Relaxed crystal structures

Ta2Se3 (P21/m), relaxed in r2SCAN:
{"group": "P2_1/m", "cell": {"a": 6.608, "b": 3.427, "c": 9.282, "beta": 104.54}, "sites": [["Ta", "2e", 0.1141, 0.25, 0.1331], ["Ta", "2e", 0.3245, 0.25, 0.5008], ["Se", "2e", 0.5251, 0.25, 0.2953], ["Se", "2e", 0.729, 0.25, 0.0125], ["Se", "2e", 0.9666, 0.25, 0.6579]]}

CsTa3Se6 (P-62m), relaxed in r2SCAN:
{"group": "P-62m", "cell": {"a": 6.048, "c": 9.272}, "sites": [["Cs", "1a", 0, 0, 0], ["Ta", "3g", 0.3298, 0, 0.5], ["Se", "6i", 0.6634, 0, 0.3229]]}

CsTa3Se3 (P63/m), relaxed in r2SCAN:
{"group": "P6_3/m", "cell": {"a": 9.884, "c": 4.639}, "sites": [["Cs", "2d", "2/3", "1/3", 0.25], ["Ta", "6h", 0.179, 0.1535, 0.25], ["Se", "6h", 0.0493, 0.338, 0.25]]}

CsTa2Se4 (Pmm2), relaxed in r2SCAN:
{"group": "Pmm2", "cell": {"a": 7.032, "b": 9.112, "c": 6.082}, "sites": [["Cs", "1a", 0, 0, 0.97], ["Cs", "1c", 0.5, 0, 0.3469], ["Ta", "1b", 0, 0.5, 0.3282], ["Ta", "1d", 0.5, 0.5, 0.3346], ["Ta", "2f", 0.2474, 0.5, 0.8153], ["Se", "2g", 0, 0.3178, 0.6521], ["Se", "2h", 0.5, 0.3186, 0.6631], ["Se", "4i", 0.2508, 0.3231, 0.1553]]}

BaTaSe3 (P63/mmc), relaxed in r2SCAN:
{"group": "P6_3/mmc", "cell": {"a": 7.237, "c": 5.88}, "sites": [["Ba", "2d", "1/3", "2/3", 0.75], ["Ta", "2a", 0, 0, 0], ["Se", "6h", 0.1722, 0.3444, 0.25]]}

Cs4Ta7Se14 (P-6), relaxed in r2SCAN:
{"group": "P-6", "cell": {"a": 9.324, "c": 9.102}, "sites": [["Cs", "1a", 0, 0, 0], ["Cs", "3j", 0.4554, 0.0402, 0], ["Ta", "1d", "1/3", "2/3", 0.5], ["Ta", "3k", 0.1885, 0.2337, 0.5], ["Ta", "3k", 0.4802, 0.097, 0.5], ["Se", "2i", "2/3", "1/3", 0.3169], ["Se", "6l", 0.8071, 0.7596, 0.3208], ["Se", "6l", 0.5271, 0.9029, 0.3224]]}

K2Ta3Se6 (P-62m), relaxed in r2SCAN:
{"group": "P-62m", "cell": {"a": 6.117, "c": 8.239}, "sites": [["K", "2c", "1/3", "2/3", 0], ["Ta", "3g", 0.3376, 0, 0.5], ["Se", "6i", 0.6712, 0, 0.3021]]}

Cs4Ta7Se14 (P-6), relaxed in r2SCAN:
{"group": "P-6", "cell": {"a": 9.325, "c": 18.18}, "sites": [["Cs", "2h", "1/3", "2/3", 0.2484], ["Cs", "6l", 0.7867, 0.7048, 0.251], ["Ta", "1e", "2/3", "1/3", 0], ["Ta", "3j", 0.5219, 0.9005, 0], ["Ta", "3j", 0.8138, 0.7637, 0], ["Ta", "1d", "1/3", "2/3", 0.5], ["Ta", "3k", 0.4698, 0.0952, 0.5], ["Ta", "3k", 0.1894, 0.2345, 0.5], ["Se", "2g", 0, 0, 0.0917], ["Se", "6l", 0.1402, 0.426, 0.0896], ["Se", "6l", 0.8604, 0.5696, 0.089], ["Se", "2g", 0, 0, 0.408], ["Se", "6l", 0.1448, 0.4274, 0.4105], ["Se", "6l", 0.8609, 0.5674, 0.4111]]}

Cs4Ta7Se14 (P63/m), relaxed in r2SCAN:
{"group": "P6_3/m", "cell": {"a": 9.465, "c": 18.365}, "sites": [["Cs", "2a", 0, 0, 0.25], ["Cs", "6h", 0.0419, 0.4893, 0.25], ["Ta", "2b", 0, 0, 0], ["Ta", "12i", 0.1288, 0.7452, 0.0008], ["Se", "4f", "1/3", "2/3", 0.0757], ["Se", "12i", 0.0448, 0.2309, 0.0989], ["Se", "12i", 0.097, 0.4841, 0.5795]]}

Cs4Ta7Se14 (Pm), relaxed in r2SCAN:
{"group": "Pm", "cell": {"a": 9.299, "b": 9.066, "c": 9.323, "beta": 119.74}, "sites": [["Cs", "1a", 0, 0, 0], ["Cs", "1a", 0.0803, 0, 0.4559], ["Cs", "1a", 0.4151, 0, 0.9234], ["Cs", "1a", 0.6636, 0, 0.5256], ["Ta", "1b", 0.0875, 0.5, 0.4672], ["Ta", "1b", 0.2244, 0.5, 0.1729], ["Ta", "1b", 0.3751, 0.5, 0.8944], ["Ta", "1b", 0.5159, 0.5, 0.6047], ["Ta", "1b", 0.6559, 0.5, 0.3247], ["Ta", "1b", 0.8009, 0.5, 0.0321], ["Ta", "1b", 0.9413, 0.5, 0.7516], ["Se", "2c", 0.0373, 0.3215, 0.2269], ["Se", "2c", 0.1818, 0.3193, 0.9374], ["Se", "2c", 0.3268, 0.3199, 0.6555], ["Se", "2c", 0.4592, 0.3205, 0.3633], ["Se", "2c", 0.6152, 0.3219, 0.0884], ["Se", "2c", 0.75, 0.3175, 0.7959], ["Se", "2c", 0.8952, 0.3202, 0.5137]]}

CsTa2Se4 (P-6m2), relaxed in r2SCAN:
{"group": "P-6m2", "cell": {"a": 7.023, "c": 9.074}, "sites": [["Cs", "1a", 0, 0, 0], ["Cs", "1e", "2/3", "1/3", 0], ["Ta", "1f", "2/3", "1/3", 0.5], ["Ta", "3k", 0.1766, 0.8234, 0.5], ["Se", "2h", "1/3", "2/3", 0.308], ["Se", "6n", 0.8347, 0.1653, 0.323]]}

CsTa2Se4 (Pmmn), relaxed in r2SCAN:
{"group": "Pmmn", "origin": 2, "cell": {"a": 7.021, "b": 18.228, "c": 6.084}, "sites": [["Cs", "4e", 0.25, 0.9994, 0.1901], ["Ta", "2a", 0.25, 0.25, 0.1741], ["Ta", "2b", 0.25, 0.75, 0.834], ["Ta", "4f", 0.9966, 0.25, 0.6565], ["Se", "4e", 0.25, 0.1595, 0.5034], ["Se", "4e", 0.25, 0.841, 0.5087], ["Se", "8g", 0.0011, 0.1613, 0.9955]]}
